Relaxed surfaces of Hf2Te (C2/m)

Miller indices refer to the conventional cell with roughly a = 25.2 Å, b = 3.8 Å, c = 20.3 Å, beta = 123.5°. A slab's termination, or an adsorbate's site, needn't be the most stable one. Unless it was free, the lattice is the bulk crystal's, which may come from another functional.

A (20-1) slab (20 Hf and 10 Te atoms), relaxed in r2SCAN:
30
Lattice="3.7887 0 0 1.8943 16.991 0 0 0 26.7599" pbc="T T F"
Te 3.789 13.946 7.375
Hf 1.894 15.946 8.249
Te 3.789 10.505 8.911
Te 1.894 0.937 9.089
Hf 1.894 12.755 9.432
Te 3.789 6.989 10.25
Hf 3.789 15.009 10.323
Hf 1.894 9.218 10.805
Hf 3.789 0.354 11.336
Te 3.789 3.436 11.472
Hf 3.789 11.632 11.766
Hf 1.894 5.652 12.142
Hf 1.894 13.867 12.362
Hf 3.789 8.065 13.116
Hf 1.894 2.216 13.382
Hf 3.789 16.161 13.378
Hf 1.894 10.312 13.644
Hf 3.789 4.51 14.398
Hf 3.789 12.725 14.618
Hf 1.894 6.745 14.994
Te 1.894 14.941 15.288
Hf 3.789 1.032 15.424
Hf 3.789 9.159 15.955
Hf 1.894 3.368 16.436
Te 1.894 11.388 16.51
Hf 3.789 5.622 17.328
Te 1.894 0.449 17.67
Te 1.894 7.872 17.849
Hf 3.789 2.431 18.511
Te 1.894 4.432 19.385

A (100) slab (40 Hf and 20 Te atoms), relaxed in r2SCAN:
60
Lattice="3.7887 0 0 0 20.4029 0 0 0 35.0789" pbc="T T F"
Te 0 16.912 7.526
Hf 1.894 14.83 8.43
Te 0 0.102 8.633
Hf 0 12.655 9.268
Hf 1.894 18.332 9.343
Te 0 3.687 9.701
Te 1.894 10.667 10.222
Hf 1.894 1.522 10.439
Hf 0 15.983 10.514
Te 0 7.302 10.641
Hf 1.894 13.826 11.253
Hf 1.894 5.168 11.479
Hf 0 19.616 11.566
Hf 1.894 8.743 12.346
Hf 0 11.465 12.327
Hf 1.894 17.421 12.283
Hf 0 2.837 12.643
Hf 1.894 0.656 13.361
Hf 0 15.092 13.451
Hf 0 6.462 13.612
Te 1.894 12.891 14.146
Hf 1.894 4.281 14.394
Te 0 9.471 14.402
Hf 0 18.751 14.497
Te 1.894 16.565 15.229
Hf 0 1.982 15.559
Hf 1.894 7.707 15.781
Te 1.894 20.188 16.301
Hf 0 5.515 16.593
Te 1.894 3.381 17.382
Te 1.894 10.103 17.696
Hf 0 7.97 18.485
Te 1.894 13.699 18.778
Hf 1.894 5.777 19.298
Hf 0 11.503 19.52
Te 1.894 17.322 19.85
Hf 0 15.136 20.582
Te 0 4.013 20.677
Hf 1.894 9.203 20.684
Te 1.894 0.593 20.933
Hf 0 7.022 21.467
Hf 0 18.795 21.628
Hf 1.894 12.828 21.718
Hf 0 10.647 22.436
Hf 1.894 4.741 22.733
Hf 0 2.019 22.751
Hf 1.894 16.466 22.796
Hf 0 14.271 23.513
Hf 1.894 8.317 23.6
Hf 1.894 20.062 23.826
Te 0 6.182 24.438
Hf 1.894 11.962 24.64
Hf 0 17.904 24.565
Te 1.894 2.817 24.857
Te 0 9.797 25.378
Hf 1.894 15.556 25.736
Hf 0 0.829 25.811
Te 0 13.382 26.445
Hf 1.894 19.057 26.649
Te 0 16.975 27.553

A (112) slab (80 Hf and 40 Te atoms), relaxed in r2SCAN with the first 46 atoms held:
120
Lattice="12.4388 0 0 -2.3892 19.3054 0 0 0 27.9939" pbc="T T F"
Hf 10.023 8.507 11.596
Te 4.746 14.63 11.706
Hf -0.818 16.709 11.783
Te 8.719 3.58 11.862
Hf 3.331 5.618 11.991
Hf 8.576 11.285 12.014
Te 6.089 6.361 12.071
Hf 0.191 0.264 12.168
Hf 7.632 14.035 12.536
Te 1.734 7.938 12.632
Hf 11.685 3.014 12.69
Hf 4.492 8.681 12.712
Te -0.896 10.719 12.842
Hf 6.251 16.896 12.921
Te 0.688 18.974 12.997
Hf 10.239 5.793 13.108
Te 3.549 11.403 13.249
Te 7.658 0.358 13.426
Hf 10.503 13.458 13.353
Hf 2.133 2.475 13.489
Hf 7.889 8.038 13.657
Hf 9.125 16.307 13.744
Hf 0.777 5.271 13.913
Hf 6.469 10.816 14.081
Hf 8.171 19.085 14.249
Hf -0.643 8.048 14.337
Hf 5.113 13.612 14.505
Hf 9.181 2.628 14.641
Te -0.412 15.729 14.568
Te 3.697 4.683 14.745
Hf 9.446 10.294 14.886
Te 4.169 16.418 14.997
Hf -1.395 18.496 15.073
Te 8.142 5.368 15.152
Hf 2.754 7.406 15.282
Hf 7.999 13.072 15.304
Te 5.512 8.149 15.362
Hf 12.053 2.052 15.458
Hf 7.055 15.822 15.826
Te 1.157 9.725 15.923
Hf 11.108 4.802 15.98
Hf 3.915 10.469 16.003
Te -1.473 12.506 16.132
Hf 5.674 18.684 16.211
Te 2.5 1.456 16.288
Hf 9.662 7.58 16.398
Te 10.582 12.319 7.226
Te 2.172 2.224 7.837
Hf 9.051 15.42 7.804
Hf 0.459 4.618 8.086
Hf 7.682 7.55 8.071
Te 6.449 4.911 8.196
Hf 6.409 10.152 8.183
Te 5.63 13.005 8.201
Hf 7.953 18.202 8.24
Te 9.594 1.768 8.348
Hf 10.585 6.719 8.551
Hf -0.791 14.624 8.614
Hf 9.314 9.823 8.7
Hf -1.73 17.613 8.864
Hf 3.901 4.103 9.095
Te 2.29 6.413 9.238
Hf 8.355 12.508 9.17
Hf 12.261 1.177 9.336
Te -0.333 9.058 9.403
Te 1.077 17.159 9.362
Hf 5.087 7.087 9.534
Hf 6.809 15.22 9.681
Hf 10.813 4.003 9.851
Te 4.106 9.746 9.952
Te 5.783 17.909 10.148
Hf 2.637 0.541 10.239
Hf -1.356 11.783 10.173
Hf 8.482 6.217 10.52
Hf 9.647 14.64 10.614
Hf 1.38 3.516 10.669
Hf 7.071 9.056 10.826
Hf -0.071 6.315 11.038
Hf 8.717 17.359 11.047
Hf 5.692 11.88 11.186
Hf 9.734 0.848 11.307
Te 0.203 13.965 11.263
Te 4.338 2.709 11.439
Te 2.908 13.377 16.555
Te 7.043 2.122 16.731
Hf 9.951 15.238 16.687
Hf 1.554 4.207 16.808
Hf 8.579 18.033 16.947
Hf 7.317 9.772 16.956
Hf 0.175 7.031 17.168
Hf 5.866 12.571 17.325
Hf 10.038 1.447 17.38
Hf 11.203 9.87 17.474
Hf 8.602 4.304 17.821
Hf 4.609 15.546 17.755
Te -0.927 17.483 17.846
Te 3.14 6.341 18.042
Hf 8.872 12.083 18.142
Hf 0.437 0.867 18.313
Hf 2.159 9 18.46
Te 7.579 7.029 18.59
Te 3.78 18.233 18.632
Hf 7.424 14.91 18.658
Hf 11.33 3.579 18.824
Te 4.956 9.673 18.756
Hf 3.345 11.983 18.899
Hf 6.586 17.779 19.13
Hf 10.37 6.263 19.294
Hf 8.037 1.463 19.38
Hf 9.1 9.367 19.443
Te 10.091 14.319 19.646
Te 1.616 3.082 19.793
Hf 0.837 5.935 19.811
Te 0.796 11.175 19.798
Hf 9.342 17.191 19.754
Hf -0.436 8.537 19.923
Hf 6.787 11.468 19.908
Hf 10.634 0.666 20.19
Te 5.074 13.863 20.157
Te 9.103 3.767 20.768

A (11-5) slab (100 Hf and 50 Te atoms), relaxed in r2SCAN:
150
Lattice="12.4388 0 0 1.6497 24.0134 0 0 0 26.5552" pbc="T T F"
Te 6.53 10.2 7.048
Te 7.445 4.909 7.243
Te 4.217 13.908 7.293
Te 5.835 18.923 7.379
Te 7.451 23.973 7.386
Hf 2.336 11.675 7.816
Te 9.157 13.529 7.855
Hf 1.475 14.739 7.93
Hf 3.948 16.744 7.912
Hf 3.082 0.876 8.037
Hf 5.574 2.843 8.008
Hf 4.717 5.94 8.038
Hf 7.252 7.654 8.016
Hf 12.585 9.608 8.037
Hf 11.911 12.513 8.015
Hf 13.572 17.658 8.048
Te 10.772 18.563 7.974
Hf 3.087 19.824 7.977
Hf 5.597 21.797 7.955
Te 12.414 23.625 8.026
Te 12.347 4.702 8.13
Hf 2.784 22.72 8.115
Hf 2.752 3.778 8.174
Hf 4.063 8.927 8.222
Hf 1.878 6.928 8.295
Te 10.16 8.017 8.305
Hf 9.129 10.7 8.296
Hf 11.119 15.64 8.277
Hf 0.289 1.769 8.436
Hf 12.727 20.729 8.361
Hf 6.806 5.231 10.236
Te 5.723 7.929 10.336
Te 3.848 11.152 10.257
Hf 3.374 14.062 10.324
Te 5.459 16.19 10.32
Te 7.113 21.25 10.349
Te 7.161 2.291 10.358
Hf 1.688 9.098 10.449
Hf 5.03 19.129 10.42
Hf 5.06 0.206 10.464
Hf 11.984 6.952 10.461
Hf 11.106 10.015 10.628
Hf 0.882 12.08 10.556
Hf 2.527 17.152 10.616
Hf 4.23 3.247 10.676
Hf 10.344 13.021 10.73
Hf 12.909 15.015 10.691
Hf 4.193 22.215 10.674
Hf 2.141 1.12 10.824
Hf 3.367 6.283 10.779
Hf 8.554 8.022 10.808
Hf 12.04 18.109 10.811
Hf 2.124 20.084 10.769
Hf 1.23 4.171 10.862
Te 8.162 10.976 10.918
Te 9.97 15.97 10.914
Hf 13.724 23.181 10.858
Te 9.59 5.331 11.004
Te 11.62 21.047 11.006
Te 11.589 2.088 11.071
Te 5.25 5.227 12.758
Te 3.16 8.496 12.938
Te 4.809 13.572 12.939
Hf 1.053 6.418 13.011
Hf 2.725 11.442 13.015
Te 6.47 18.617 13
Te 8.231 23.637 12.966
Hf 6.171 2.513 13.106
Hf 4.395 16.5 13.087
Hf 11.331 4.316 13.157
Hf 10.498 7.359 13.231
Hf 12.637 9.45 13.157
Hf 1.904 14.502 13.206
Hf 6.101 21.571 13.156
Hf 3.671 0.591 13.324
Hf 12.235 12.383 13.279
Hf 1.476 17.462 13.35
Hf 3.584 19.581 13.276
Hf 2.839 3.635 13.398
Hf 7.999 5.438 13.45
Hf 9.718 10.393 13.399
Hf 3.183 22.514 13.399
Hf 0.678 1.533 13.545
Hf 11.425 15.464 13.468
Hf 13.095 20.522 13.54
Te 7.589 8.327 13.589
Te 9.35 13.347 13.555
Te 11.01 18.392 13.616
Te 12.659 23.468 13.617
Te 8.92 2.724 13.798
Te 2.581 5.863 15.484
Te 4.2 10.918 15.55
Te 4.579 2.62 15.551
Te 5.849 15.994 15.641
Te 7.657 20.988 15.637
Hf 0.501 3.78 15.693
Hf 12.029 6.831 15.731
Hf 2.096 8.783 15.697
Hf 3.779 13.855 15.744
Hf 7.265 23.942 15.747
Hf 10.803 1.667 15.776
Hf 1.257 11.88 15.786
Hf 5.476 18.943 15.825
Hf 9.94 4.704 15.88
Hf 11.627 9.749 15.882
Hf 13.293 14.812 15.94
Hf 2.911 16.949 15.864
Hf 4.713 21.949 15.927
Hf 2.499 19.885 15.999
Hf 2.186 0.999 16.094
Hf 9.11 7.745 16.091
Hf 10.79 12.835 16.136
Hf 1.693 22.866 16.107
Te 8.447 0.022 16.219
Te 7.008 5.66 16.197
Te 8.707 10.714 16.206
Te 10.36 15.774 16.235
Hf 12.446 17.902 16.232
Hf 7.364 2.719 16.319
Te 11.971 20.812 16.298
Hf 1.442 6.182 18.119
Hf 3.092 11.235 18.194
Te 5.659 23.947 18.25
Hf 12.292 1.023 18.26
Hf 4.7 16.324 18.278
Hf 6.691 21.264 18.259
Hf 11.757 23.037 18.334
Te 1.823 3.249 18.425
Hf 11.418 4.173 18.382
Hf 13.036 9.245 18.44
Hf 6.917 0.297 18.539
Hf 9.452 2.011 18.517
Hf 8.596 5.108 18.548
Hf 11.088 7.075 18.518
Te 3.406 8.339 18.529
Hf 2.248 14.306 18.507
Hf 3.909 19.452 18.54
Hf 3.235 22.356 18.518
Hf 10.223 10.167 18.6
Hf 12.732 12.14 18.578
Te 5.048 13.402 18.581
Hf 11.871 15.22 18.643
Hf 1.906 17.225 18.625
Te 6.662 18.435 18.701
Hf 13.484 20.289 18.739
Te 8.369 7.991 19.169
Te 9.984 13.041 19.176
Te 6.725 3.042 19.313
Te 11.602 18.056 19.262
Te 9.29 21.764 19.507

A (51-2) slab (80 Hf and 40 Te atoms), relaxed in r2SCAN:
120
Lattice="15.5193 0 0 -1.915 16.9887 0 0 0 27.0041" pbc="T T F"
Te 9.397 7.703 7.549
Te 10.592 11.614 7.573
Te 13.71 0.83 7.718
Hf 6.757 6.335 7.685
Te 10.644 3.363 7.851
Hf 4.083 5.14 7.96
Te 1.511 3.705 8.077
Hf 7.779 10.227 8.101
Hf 5.01 8.698 8.379
Hf 10.92 15.047 8.38
Hf -1.557 16.341 8.461
Hf 8.499 13.392 8.618
Te 2.379 7.391 8.663
Hf 11.09 0.587 8.903
Hf 8.378 2.012 8.935
Hf 5.823 12.33 8.904
Te 2.984 0.165 9.225
Te 3.238 10.977 9.153
Hf 6.746 15.948 9.15
Hf 9.096 5.339 9.26
Te 13.476 13.802 9.372
Te 4.103 14.684 9.527
Hf 5.8 0.689 9.608
Hf 6.322 4.138 9.634
Hf 10.039 9.667 9.691
Hf 7.327 7.964 10.03
Hf 0.696 1.798 10.112
Hf 3.59 2.983 10.064
Hf 10.921 12.816 10.339
Hf 4.725 6.565 10.533
Hf 1.688 5.319 10.652
Hf 12.064 16.328 10.69
Hf 8.016 11.573 10.775
Te 14.544 3.982 11.041
Hf 5.553 10.099 11.05
Hf 9.16 15.228 10.968
Hf 2.632 8.911 11.223
Te 11.867 1.233 11.516
Te 8.802 3.454 11.467
Hf 6.463 13.957 11.527
Te 9.763 7.137 11.567
Hf 8.998 0.432 11.744
Te 0.031 7.569 11.676
Hf 3.568 12.571 11.665
Hf 6.205 2.204 12.019
Hf 3.533 0.813 12.179
Te 0.937 11.194 12.165
Hf 4.369 16.126 12.204
Hf 7.079 5.709 12.323
Te 10.572 10.729 12.328
Te 0.681 0.139 12.482
Te 1.772 14.74 12.505
Hf 4.143 4.498 12.607
Hf 1.452 3.116 12.81
Hf 7.975 9.306 12.827
Te 11.502 14.35 12.83
Hf 4.984 8.063 13.061
Hf 14.047 1.97 13.157
Hf 8.89 13.05 13.4
Hf 2.365 6.689 13.474
Hf 5.948 11.756 13.53
Hf -0.577 5.395 13.604
Hf 9.786 16.475 13.847
Hf 3.329 10.382 13.943
Te 12.33 4.095 14.174
Hf 0.338 9.14 14.178
Hf 6.861 15.329 14.194
Hf 4.17 13.947 14.397
Te 9.547 1.317 14.522
Te 6.541 3.705 14.5
Te 13.26 7.716 14.676
Hf 1.234 12.736 14.681
Hf 6.695 0.643 14.825
Hf 3.944 2.319 14.801
Te 7.376 7.251 14.839
Hf 2.108 16.241 14.985
Hf 1.23 1.025 15.261
Hf 4.745 5.874 15.339
Te 8.282 10.876 15.328
Te 14.069 11.308 15.437
Te 13.88 0.224 15.488
Hf 1.85 4.488 15.477
Te -0.489 14.991 15.538
Hf 5.681 9.534 15.781
Hf 14.672 3.217 16.036
Hf 2.76 8.347 15.954
Te 9.288 14.463 15.963
Hf 0.297 6.872 16.23
Hf 11.769 2.117 16.314
Hf 6.625 13.126 16.352
Hf 3.588 11.88 16.471
Hf 12.912 5.629 16.665
Hf 4.723 15.462 16.94
Hf 7.617 16.647 16.892
Hf 0.986 10.481 16.975
Hf 13.793 8.778 17.313
Hf 4.428 0.767 17.396
Hf 1.991 14.307 17.37
Te 4.21 3.761 17.477
Te 10.357 4.643 17.632
Hf -0.783 13.106 17.744
Te 7.244 1.291 17.779
Hf 1.567 2.497 17.854
Te 5.075 7.468 17.851
Hf 14.657 0.869 18.101
Hf 2.49 6.115 18.1
Hf -0.065 16.433 18.069
Te 5.934 11.054 18.341
Hf -0.186 5.053 18.386
Hf 9.87 2.104 18.544
Hf 12.912 3.398 18.624
Hf 3.303 9.747 18.625
Hf 0.534 8.218 18.903
Te 6.802 14.74 18.927
Hf 4.23 13.305 19.044
Te 13.188 15.082 19.153
Te 12.038 0.626 19.286
Hf 1.556 12.11 19.319
Te 13.241 6.831 19.431
Te -1.084 10.742 19.455

A (31-5) slab (80 Hf and 40 Te atoms), relaxed in r2SCAN with the first 56 atoms held:
120
Lattice="13.5438 0 0 4.6946 21.0355 0 0 0 25.4382" pbc="T T F"
Hf 4.869 4.821 10.451
Hf 7.359 6.5 10.521
Te 4.543 19.552 10.715
Hf 2.307 0.22 10.785
Hf 5.137 1.705 10.909
Hf 7.603 3.394 10.972
Te 15.487 14.891 10.982
Hf 4.386 16.595 11.044
Hf 10.478 4.828 11.083
Te 12.798 10.277 11.233
Hf 7.208 18.097 11.175
Hf 9.64 19.812 11.238
Hf 15.295 11.91 11.274
Hf 7.788 0.291 11.391
Te 10.285 1.924 11.432
Hf 4.594 13.425 11.427
Hf 7.025 15.139 11.489
Hf 12.605 7.373 11.581
Hf 9.847 16.641 11.621
Hf 15.48 8.807 11.693
Te 12.29 18.346 11.683
Hf 4.401 10.496 11.756
Hf 7.231 11.981 11.88
Te 9.69 13.684 11.95
Hf 2.18 5.702 12.143
Hf 4.67 7.38 12.214
Te 7.126 9.031 12.244
Te 13.011 4.631 12.391
Te 8.481 5.537 13.047
Te 0.823 1.136 13.194
Hf 3.279 2.787 13.224
Hf 5.769 4.466 13.295
Te 16.497 17.519 13.488
Hf 5.412 19.222 13.559
Hf 6.013 1.36 13.745
Hf 8.242 20.707 13.682
Te 13.897 12.857 13.755
Hf 16.34 14.562 13.817
Hf 8.888 2.794 13.857
Hf 5.618 16.064 13.949
Te 11.208 8.243 14.007
Hf 13.705 9.876 14.047
Hf 8.05 17.778 14.012
Hf 3.004 11.391 14.2
Hf 10.893 19.293 14.164
Te 13.39 20.926 14.205
Hf 5.435 13.106 14.263
Hf 11.015 5.34 14.355
Hf 8.258 14.608 14.394
Hf 13.89 6.774 14.466
Hf 2.812 8.462 14.53
Te 10.7 16.312 14.456
Hf 5.641 9.948 14.653
Te 8.1 11.651 14.723
Hf 14.134 3.668 14.917
Hf 3.08 5.347 14.987
Te 11.931 9.167 7.123
Te 4.108 5.177 7.468
Te 1.633 0.421 7.689
Hf 6.536 6.928 7.751
Hf 9.112 8.367 7.989
Te 17.277 16.803 7.957
Hf 3.894 2.263 8.15
Hf 6.702 3.761 8.167
Hf 9.06 5.43 8.213
Te 14.752 12.174 8.171
Te 11.655 3.923 8.347
Hf 6.481 0.851 8.438
Hf 6.001 18.633 8.399
Hf 8.843 20.121 8.426
Hf 11.795 6.778 8.578
Te 13.738 20.42 8.575
Hf 3.431 13.963 8.666
Hf 6.257 15.452 8.661
Hf 8.584 17.22 8.711
Hf 9.275 2.298 8.757
Hf 14.193 9.464 8.913
Hf 3.64 10.692 8.899
Te 11.175 15.795 8.863
Te 8.656 11.186 9.039
Hf 6.005 12.54 8.984
Hf 11.397 18.72 8.966
Hf 8.822 14.098 9.225
Hf 3.743 7.683 9.417
Hf 6.32 9.394 9.432
Te 14.561 6.67 9.529
Te 2.389 3.174 10.434
Te 10.005 7.68 10.539
Te 11.487 2.487 14.899
Te 5.56 6.993 15.005
Te 6.932 3.497 15.909
Hf 1.629 0.773 16.006
Hf 4.205 2.485 16.022
Hf 3.821 17.105 16.213
Te 17.531 20.018 16.399
Hf 7.299 0.703 16.526
Hf 14.79 12.483 16.472
Hf 6.639 18.664 16.454
Hf 9.004 20.511 16.539
Te 15.012 15.409 16.575
Hf 12.218 7.87 16.681
Hf 4.059 13.983 16.728
Hf 6.386 15.752 16.777
Hf 9.212 17.24 16.772
Hf 9.697 3.39 16.86
Te 12.45 10.784 16.863
Hf 15.012 9.317 17
Hf 3.801 11.082 17.012
Hf 6.642 12.57 17.04
Te 9.837 6.245 17.092
Hf 12.432 4.738 17.225
Hf 14.79 6.407 17.271
Hf 4.055 7.904 17.288
Te 11.435 19.029 17.267
Hf 12.38 1.8 17.45
Te 8.91 14.4 17.481
Hf 1.412 3.24 17.687
Te 6.316 9.746 17.75
Te 3.841 4.991 17.97
Te 9.562 1.001 18.316

A (11-4) slab (80 Hf and 40 Te atoms), relaxed in r2SCAN with the first 46 atoms held:
120
Lattice="12.4388 0 0 1.0727 21.5263 0 0 0 26.9492" pbc="T T F"
Te 4.15 8.732 11.298
Hf 0.896 12.653 11.292
Hf 1.264 9.73 11.513
Te 10.369 13.637 11.481
Hf 2.067 6.637 11.686
Hf 10.831 10.709 11.716
Te 2.473 3.693 11.898
Hf 11.633 7.627 11.898
Hf 12.01 4.678 12.1
Te 8.731 8.613 12.1
Hf 0.373 1.597 12.282
Hf 9.136 5.669 12.312
Hf 9.94 2.576 12.485
Te 1.908 20.195 12.517
Te 7.054 3.574 12.701
Hf 11.38 21.179 12.706
Te 3.961 16.973 12.834
Hf 7.421 0.601 12.882
Hf 12.249 18.15 12.942
Hf 9.273 19.097 13.1
Hf 10.115 16.073 13.334
Te 6.352 20.094 13.307
Hf 4.98 14.331 13.402
Hf 6.719 17.196 13.547
Te 5.347 11.433 13.642
Hf 1.584 15.454 13.615
Hf 2.427 12.43 13.85
Hf 11.889 13.377 14.007
Hf 3.205 9.4 14.067
Te 7.739 14.554 14.115
Te 3.573 6.427 14.248
Hf 12.758 10.348 14.243
Te 9.792 11.332 14.432
Hf 0.687 7.425 14.464
Hf 1.49 4.332 14.637
Hf 10.254 8.404 14.667
Te 1.896 1.388 14.849
Hf 11.056 5.322 14.849
Hf 11.433 2.373 15.051
Te 8.154 6.308 15.051
Hf 13.307 20.818 15.233
Hf 8.559 3.363 15.263
Hf 9.363 0.271 15.436
Te 1.331 17.89 15.468
Te 6.477 1.269 15.652
Hf 10.803 18.874 15.657
Te 6.212 15.825 7.364
Te 4.498 11.039 8.033
Hf 3.448 17.048 7.994
Hf 5.996 18.54 7.966
Hf 2.83 19.89 7.999
Te 8.835 19.377 8.125
Hf 13.058 18.048 8.228
Te 11.03 15.858 8.277
Hf 4.304 13.933 8.371
Hf 1.474 14.977 8.448
Hf 1.771 12.053 8.551
Te 2.863 6.067 8.656
Te 9.441 10.825 8.849
Te 1.179 1.134 8.937
Hf 2.616 8.976 8.864
Hf 11.437 13.001 8.886
Hf 12.25 9.928 8.962
Hf 12.543 7.035 9.15
Hf 0.967 4.005 9.445
Hf 10.59 4.916 9.532
Te 7.774 5.799 9.457
Hf 9.751 7.989 9.482
Hf 10.905 2.007 9.765
Hf 12.9 20.494 9.988
Hf 9.961 21.341 10.009
Hf 8.11 2.942 10.075
Te 6.09 0.87 10.173
Te 4.487 19.434 10.186
Hf 5.518 16.635 10.291
Hf 10.707 18.37 10.391
Hf 7.297 19.461 10.607
Te 5.932 13.708 10.734
Hf 2.142 17.738 10.723
Hf 3.001 14.73 10.972
Hf 12.423 15.698 11.043
Hf 3.799 11.683 11.079
Te 8.307 16.827 11.133
Te 3.392 14.7 15.817
Hf 11.715 15.829 15.907
Hf 7.9 19.844 15.87
Hf 8.699 16.797 15.977
Hf 9.557 13.789 16.226
Te 5.767 17.819 16.215
Hf 4.402 12.066 16.342
Hf 0.992 13.157 16.558
Hf 6.182 14.892 16.658
Te 4.537 9.131 16.776
Te 7.213 12.093 16.764
Hf 2.517 7.058 16.874
Hf 1.738 10.186 16.94
Hf 11.238 11.033 16.961
Hf 12.161 7.994 17.184
Hf 12.476 5.085 17.418
Hf 0.876 2.012 17.468
Te 2.852 4.202 17.493
Hf 9.66 5.996 17.504
Hf 10.523 2.966 17.799
Hf 10.815 0.073 17.987
Te 9.448 8.867 18.012
Hf 8.011 1.025 18.085
Hf 12.701 18.526 18.063
Te 2.259 20.702 18.1
Te 7.763 3.934 18.293
Hf 9.928 19.474 18.398
Hf 10.225 16.55 18.501
Hf 7.395 17.595 18.578
Hf 11.081 13.479 18.722
Te 13.109 15.669 18.672
Te 2.865 12.15 18.825
Te 7.202 20.488 18.916
Hf 8.87 11.637 18.95
Hf 5.704 12.987 18.983
Hf 8.251 14.479 18.955
Te 5.487 15.702 19.586

A (40-1) slab (40 Hf and 20 Te atoms), relaxed in r2SCAN:
60
Lattice="3.7887 0 0 1.8943 35.4797 0 0 0 28.5569" pbc="T T F"
Te 3.789 10.969 7.337
Te 3.789 3.455 7.601
Te 3.789 7.213 7.569
Te 1.894 35.153 7.607
Hf 1.894 9.131 8.844
Hf 1.894 1.576 8.912
Hf 1.894 5.355 8.905
Hf 1.894 12.534 8.856
Hf 3.789 33.417 9.085
Te 3.789 14.085 10.349
Hf 3.789 10.927 10.471
Hf 1.894 31.589 10.536
Hf 3.789 7.264 10.644
Hf 3.789 3.467 10.659
Hf 1.894 35.144 10.731
Hf 1.894 5.377 11.95
Hf 1.894 1.57 11.982
Hf 1.894 9.146 11.989
Te 3.789 29.99 12.07
Hf 3.789 33.302 12.081
Hf 1.894 12.743 12.244
Te 1.894 15.575 13.45
Te 1.894 26.891 13.436
Te 1.894 19.316 13.543
Te 1.894 23.075 13.514
Hf 3.789 3.49 13.709
Hf 3.789 7.285 13.701
Hf 3.789 10.924 13.746
Hf 1.894 35.163 13.789
Hf 1.894 31.357 13.852
Hf 3.789 28.814 14.705
Hf 3.789 13.768 14.81
Hf 3.789 21.202 14.848
Hf 3.789 25.009 14.768
Hf 3.789 17.406 14.856
Te 1.894 1.617 15.043
Te 1.894 5.376 15.014
Te 1.894 9.117 15.107
Te 3.789 33.281 15.121
Hf 1.894 11.949 16.313
Hf 1.894 26.87 16.476
Te 1.894 30.181 16.486
Hf 1.894 15.546 16.568
Hf 1.894 19.315 16.607
Hf 1.894 23.121 16.575
Hf 3.789 25.027 17.826
Hf 3.789 17.428 17.913
Hf 3.789 21.225 17.898
Hf 3.789 28.582 18.021
Hf 3.789 13.765 18.086
Te 3.789 10.606 18.208
Hf 1.894 26.754 19.472
Hf 1.894 23.116 19.645
Hf 1.894 12.157 19.7
Hf 1.894 15.561 19.713
Hf 1.894 19.337 19.652
Te 3.789 25.018 20.949
Te 3.789 17.479 20.988
Te 3.789 21.237 20.956
Te 3.789 13.723 21.22

A (112) slab (80 Hf and 40 Te atoms), relaxed in r2SCAN with the first 44 atoms held:
120
Lattice="12.4388 0 0 -2.3892 19.3054 0 0 0 27.7934" pbc="T T F"
Te 4.126 9.616 11.504
Hf -1.358 11.671 11.607
Hf 2.71 0.688 11.743
Te 5.846 17.876 11.681
Hf 8.466 6.251 11.912
Hf 9.702 14.52 11.999
Hf 1.354 3.484 12.168
Hf 7.046 9.028 12.335
Hf 8.748 17.297 12.504
Hf -0.066 6.261 12.591
Hf 5.69 11.824 12.76
Te 0.165 13.941 12.822
Hf 9.758 0.841 12.896
Te 4.274 2.896 12.999
Hf 10.023 8.507 13.141
Te 4.746 14.63 13.251
Hf -0.818 16.709 13.328
Te 8.719 3.58 13.407
Hf 3.331 5.618 13.536
Te 6.089 6.361 13.616
Hf 8.576 11.285 13.559
Hf 0.191 0.264 13.713
Hf 7.632 14.035 14.081
Hf 11.685 3.014 14.235
Te 1.734 7.938 14.177
Hf 4.492 8.681 14.257
Te -0.896 10.719 14.387
Hf 6.251 16.896 14.466
Te 0.688 18.974 14.542
Hf 10.239 5.793 14.653
Te 3.549 11.403 14.794
Hf 10.503 13.458 14.897
Te 7.658 0.358 14.971
Hf 2.133 2.475 15.033
Hf 7.889 8.038 15.202
Hf 9.125 16.307 15.289
Hf 0.777 5.271 15.458
Hf 6.469 10.816 15.626
Hf 8.171 19.085 15.794
Hf -0.643 8.048 15.882
Hf 5.113 13.612 16.05
Te -0.412 15.729 16.112
Hf 9.181 2.628 16.186
Te 3.697 4.683 16.29
Te 2.964 4.275 7.487
Te -0.1 7.191 7.557
Hf 8.564 10.348 7.646
Te -0.855 16.255 7.571
Te 5.075 8.239 7.808
Hf -2.15 18.95 7.925
Hf 11.402 2.216 8.148
Hf 5.502 5.518 8.105
Hf 7.433 13.119 8.066
Te 6.662 16.118 8.205
Hf -0.998 9.722 8.501
Hf 10.2 12.555 8.651
Hf 0.58 18.445 8.806
Hf 1.806 1.994 8.872
Hf 9.101 4.6 8.894
Hf 7.704 7.268 9.168
Te 0.624 12.163 9.193
Hf 9.271 15.336 9.164
Hf 0.423 4.64 9.253
Te 4.699 1.249 9.509
Hf 6.304 10.166 9.537
Hf 7.972 18.368 9.636
Hf 10.623 6.82 9.884
Te 5.267 12.874 9.978
Te 9.276 1.784 10.075
Hf -0.291 14.778 10.07
Hf 3.882 3.977 10.282
Te 6.7 4.472 10.423
Hf 9.138 9.542 10.377
Hf -1.673 17.677 10.465
Hf 5.134 6.951 10.768
Hf 12.226 1.189 10.943
Te 2.28 6.247 10.873
Hf 8.2 12.297 10.855
Hf 6.813 15.114 11.145
Te -0.261 8.995 11.187
Te 1.265 17.029 11.199
Hf 10.808 4.014 11.34
Hf 9.454 10.285 16.453
Te 8.084 5.304 16.607
Te 4.169 16.575 16.595
Hf -1.379 18.491 16.648
Hf 12.062 2.003 16.938
Te 5.543 8.052 16.921
Hf 8.035 13.111 16.85
Hf 2.689 7.349 17.026
Hf 7.107 15.928 17.328
Hf 11.123 4.757 17.417
Te 1.123 9.828 17.371
Hf 3.94 10.322 17.512
Te -1.453 12.515 17.718
Hf 5.724 18.827 17.724
Te 2.556 1.426 17.815
Hf 9.638 7.48 17.91
Hf 9.9 15.237 18.157
Hf 1.519 4.134 18.256
Te 3.124 13.051 18.285
Hf 7.4 9.659 18.541
Te 7.199 2.136 18.601
Hf 0.119 7.031 18.625
Hf 8.601 18.268 18.63
Hf 11.161 9.7 18.899
Hf 6.017 12.305 18.922
Hf 4.853 15.159 18.987
Hf 10.062 1.745 19.143
Hf 8.821 4.578 19.293
Hf 8.86 12.083 19.645
Te -1.228 17.486 19.589
Hf 0.39 1.18 19.727
Hf 2.321 8.781 19.689
Hf 7.583 14.654 19.868
Te 2.748 6.061 19.986
Hf 11.697 3.951 20.147
Te 7.923 7.108 20.237
Te 6.289 17.35 20.222
Te 4.859 10.025 20.307
